Relaxed structures: Fm-3m SrS(100) on Cmc21 Al4CO4(010)

6 cells of SrS(100) on 2 of Al4CO4(010), with [001] along [100]; the film is strained by +0.4% and −4.9% in the plane and +0.9% along its normal. The learned potential PET-MAD placed the film on the substrate, for up to three pairs of terminations. DFT then relaxed up to 6 Å on each side of the interface, with the rest of the substrate held and the rest of the film rigid, and the same atoms of each slab alone.

The interface (80 Al, 20 C, 80 O, 36 S and 36 Sr atoms), relaxed in r2SCAN+rVV10:
252
Lattice="5.7319 0 0 0 18.1464 0 0 0 53.76" pbc="T T F"
O 2.862 0.694 7.428
O 2.862 9.767 7.428
C 5.728 2.744 7.941
C 5.728 11.818 7.941
Al 1.529 1.727 8.206
Al 4.195 1.728 8.206
Al 1.529 10.8 8.206
Al 4.195 10.801 8.206
Al 2.863 8.577 8.882
Al 2.863 17.65 8.882
O 2.862 2.646 9.037
O 2.862 11.72 9.037
Al 0.001 4.031 9.249
Al 0.001 13.104 9.249
O 1.36 0.247 9.309
O 4.367 0.248 9.308
O 1.36 9.32 9.309
O 4.367 9.321 9.308
O 2.864 7.087 9.858
O 2.864 16.16 9.858
O 1.375 4.737 10.149
O 1.375 13.81 10.149
O 4.356 4.735 10.15
O 4.356 13.808 10.15
Al 5.729 9.025 10.317
Al 5.729 18.098 10.317
Al 2.865 3.7 10.426
Al 2.865 12.773 10.426
Al 1.549 6.362 10.933
Al 4.18 6.361 10.933
Al 1.549 15.436 10.933
Al 4.18 15.434 10.933
C 5.729 7.387 11.333
C 5.729 16.46 11.333
O 5.731 1.394 11.368
O 5.731 10.467 11.368
O 2.864 5.92 12.141
O 2.864 14.994 12.141
C 2.865 2.945 12.221
C 2.865 12.019 12.221
Al 1.32 1.898 12.512
Al 4.411 1.9 12.513
Al 1.32 10.971 12.512
Al 4.411 10.973 12.513
Al 0 8.337 13.033
Al 0 17.41 13.033
O 1.462 0.299 13.337
O 4.27 0.299 13.337
O 1.462 9.372 13.337
O 4.27 9.372 13.337
O 0 2.708 13.4
Al 2.866 4.527 13.378
O 0 11.781 13.4
Al 2.866 13.601 13.378
O 0 7.245 14.394
Al 2.866 9.064 14.415
O 0 16.318 14.394
Al 2.866 18.137 14.415
O 1.462 4.835 14.457
O 4.27 4.835 14.457
O 1.462 13.909 14.457
O 4.27 13.909 14.457
Al 0 3.8 14.76
Al 0 12.874 14.76
Al 1.311 6.432 15.298
Al 4.421 6.432 15.298
Al 1.311 15.505 15.298
Al 4.421 15.505 15.298
O 2.866 1.405 15.546
O 2.866 10.479 15.546
C 2.866 7.48 15.553
C 2.866 16.553 15.553
C 0 2.943 16.49
O 0 5.942 16.498
C 0 12.017 16.49
O 0 15.015 16.498
Al 1.555 1.895 16.746
Al 4.177 1.895 16.746
Al 1.555 10.968 16.746
Al 4.177 10.968 16.746
Al 2.866 8.337 17.283
Al 2.866 17.41 17.283
O 1.404 0.299 17.587
O 4.327 0.299 17.587
O 2.866 2.708 17.65
Al 0 4.527 17.628
O 1.404 9.372 17.587
O 4.327 9.372 17.587
O 2.866 11.781 17.65
Al 0 13.601 17.628
O 2.866 7.245 18.644
O 2.866 16.318 18.644
O 1.404 4.835 18.707
O 4.327 4.835 18.707
Al 0 9.064 18.666
O 1.404 13.909 18.707
O 4.327 13.909 18.707
Al 0 18.137 18.666
Al 2.866 3.8 19.011
Al 2.866 12.874 19.011
Al 1.555 6.432 19.548
Al 4.177 6.432 19.548
Al 1.555 15.505 19.548
Al 4.177 15.505 19.548
O 0 1.405 19.796
C 0 7.48 19.803
O 0 10.479 19.796
C 0 16.553 19.803
C 2.866 2.943 20.74
O 2.866 5.942 20.748
C 2.866 12.017 20.74
O 2.866 15.015 20.748
Al 1.311 1.895 20.996
Al 4.421 1.895 20.996
Al 1.311 10.968 20.996
Al 4.421 10.968 20.996
Al 0 8.337 21.533
Al 0 17.41 21.533
O 1.462 0.299 21.837
O 4.27 0.299 21.837
O 1.462 9.372 21.837
O 4.27 9.372 21.837
O 0 2.708 21.9
Al 2.866 4.527 21.878
O 0 11.781 21.9
Al 2.866 13.601 21.878
O 0 7.245 22.894
Al 2.866 9.064 22.916
O 0 16.318 22.894
Al 2.866 18.137 22.916
O 1.462 4.835 22.957
O 4.27 4.835 22.957
O 1.462 13.909 22.957
O 4.27 13.909 22.957
Al 0 12.877 23.226
Al 0 3.769 23.311
Al 1.309 6.418 23.786
Al 4.423 6.418 23.786
Al 1.32 15.515 23.786
Al 4.412 15.515 23.786
C 2.866 7.465 23.982
O 2.867 10.535 24.014
C 2.866 16.56 24.116
O 2.867 1.346 24.203
C 0.001 11.958 24.909
O 5.731 15.034 24.926
O 0 5.908 24.987
C 0.001 2.897 25.076
Al 1.557 10.946 25.221
Al 4.177 10.946 25.221
Al 1.558 1.835 25.432
Al 4.177 1.834 25.432
Al 2.867 8.282 25.708
O 1.389 9.321 25.936
O 4.346 9.32 25.935
Al 0.002 13.572 25.927
Al 2.868 17.296 25.943
Al 0.002 4.536 26.203
O 1.385 0.191 26.263
O 4.352 0.191 26.262
O 2.868 11.615 26.309
O 2.868 2.608 26.415
Al 0.002 8.661 26.8
O 1.389 13.856 26.898
O 4.352 13.852 26.905
O 2.868 7.185 27.01
Al 0.002 17.617 27.152
O 1.389 4.82 27.293
O 4.346 4.82 27.293
Al 2.869 13.053 27.291
O 2.869 16.187 27.326
Al 2.868 3.877 27.701
Al 1.557 6.507 28.082
Al 4.179 6.507 28.082
Al 1.548 15.219 28.11
Al 4.189 15.219 28.112
C 0.002 7.564 28.251
C 0.003 16.236 28.411
O 2.867 14.062 28.814
O 2.868 6.077 29.184
S 2.87 3.045 29.778
Sr 0.004 9.478 30.787
Sr 0.004 3.545 30.906
S 0.003 12.72 30.911
S 2.869 9.742 31.122
Sr 2.869 12.789 31.125
Sr 2.87 0.478 31.154
Sr 0.004 15.835 31.193
S 0.004 0.691 31.283
S 2.87 15.798 31.282
S 0.004 6.399 31.401
Sr 2.87 6.833 31.384
S 0.003 3.602 34.073
S 0.003 9.652 34.125
Sr 0.003 12.67 34.077
Sr 0.003 0.598 34.204
S 2.869 0.669 34.188
Sr 2.869 9.721 34.153
S 2.869 12.723 34.174
S 0.004 15.719 34.227
Sr 2.869 15.729 34.233
Sr 2.869 3.626 34.348
S 2.869 6.602 34.305
Sr 0.003 6.655 34.259
S 0.003 0.602 37.237
Sr 2.869 0.602 37.237
Sr 0.003 3.626 37.237
S 2.869 3.626 37.237
S 0.003 6.65 37.237
Sr 2.869 6.65 37.237
Sr 0.003 9.675 37.237
S 2.869 9.675 37.237
S 0.003 12.699 37.237
Sr 2.869 12.699 37.237
Sr 0.003 15.723 37.237
S 2.869 15.723 37.237
Sr 0.003 0.602 40.278
S 2.869 0.602 40.278
S 0.003 3.626 40.278
Sr 2.869 3.626 40.278
Sr 0.003 6.65 40.278
S 2.869 6.65 40.278
S 0.003 9.675 40.278
Sr 2.869 9.675 40.278
Sr 0.003 12.699 40.278
S 2.869 12.699 40.278
S 0.003 15.723 40.278
Sr 2.869 15.723 40.278
S 0.008 0.604 43.302
Sr 2.872 0.605 43.32
Sr 0.006 3.63 43.32
S 2.874 3.628 43.302
S 0.008 6.653 43.302
Sr 2.872 6.654 43.32
Sr 0.006 9.678 43.32
S 2.874 9.677 43.302
S 0.008 12.702 43.302
Sr 2.872 12.703 43.32
Sr 0.006 15.727 43.32
S 2.874 15.726 43.302
Sr 0.008 0.603 46.287
S 2.874 0.604 46.332
S 0.008 3.628 46.332
Sr 2.873 3.627 46.287
Sr 0.008 6.652 46.287
S 2.874 6.652 46.332
S 0.008 9.677 46.332
Sr 2.873 9.676 46.287
Sr 0.008 12.7 46.287
S 2.874 12.701 46.332
S 0.008 15.726 46.332
Sr 2.873 15.725 46.287

The strained slab of Fm-3m SrS(100) alone (36 S and 36 Sr atoms), relaxed in r2SCAN+rVV10:
72
Lattice="5.7319 0 0 0 18.1464 0 0 0 28.8" pbc="T T F"
S 0.005 0.608 6.827
S 2.871 3.632 6.827
S 0.005 6.657 6.827
S 2.871 9.681 6.827
S 0.005 12.706 6.827
S 2.871 15.73 6.827
Sr 2.871 0.607 6.873
Sr 0.005 3.631 6.873
Sr 2.871 6.655 6.873
Sr 0.005 9.68 6.873
Sr 2.871 12.704 6.873
Sr 0.005 15.729 6.873
Sr 0.003 0.607 9.837
Sr 2.869 3.632 9.837
Sr 0.003 6.656 9.837
Sr 2.869 9.681 9.837
Sr 0.003 12.705 9.837
Sr 2.869 15.729 9.837
S 2.869 0.608 9.856
S 0.003 3.633 9.856
S 2.869 6.657 9.856
S 0.003 9.682 9.856
S 2.869 12.706 9.856
S 0.003 15.73 9.856
S 0.002 0.606 12.879
Sr 2.868 0.606 12.879
Sr 0.002 3.631 12.879
S 2.868 3.631 12.879
S 0.002 6.655 12.879
Sr 2.868 6.655 12.879
Sr 0.002 9.68 12.879
S 2.868 9.68 12.879
S 0.002 12.704 12.879
Sr 2.868 12.704 12.879
Sr 0.002 15.728 12.879
S 2.868 15.728 12.879
Sr 0.002 0.606 15.919
S 2.868 0.606 15.919
S 0.002 3.631 15.919
Sr 2.868 3.631 15.919
Sr 0.002 6.655 15.919
S 2.868 6.655 15.919
S 0.002 9.68 15.919
Sr 2.868 9.68 15.919
Sr 0.002 12.704 15.919
S 2.868 12.704 15.919
S 0.002 15.728 15.919
Sr 2.868 15.728 15.919
S 0.007 0.609 18.943
S 2.873 3.633 18.943
S 0.007 6.658 18.943
S 2.873 9.682 18.943
S 0.007 12.707 18.943
S 2.873 15.731 18.943
Sr 2.871 0.61 18.961
Sr 0.005 3.634 18.961
Sr 2.871 6.659 18.961
Sr 0.005 9.683 18.961
Sr 2.871 12.708 18.961
Sr 0.005 15.732 18.961
Sr 0.007 0.608 21.928
Sr 2.873 3.632 21.928
Sr 0.007 6.656 21.928
Sr 2.873 9.681 21.928
Sr 0.007 12.705 21.928
Sr 2.873 15.73 21.928
S 2.873 0.609 21.973
S 0.007 3.633 21.973
S 2.873 6.657 21.973
S 0.007 9.682 21.973
S 2.873 12.706 21.973
S 0.007 15.73 21.973
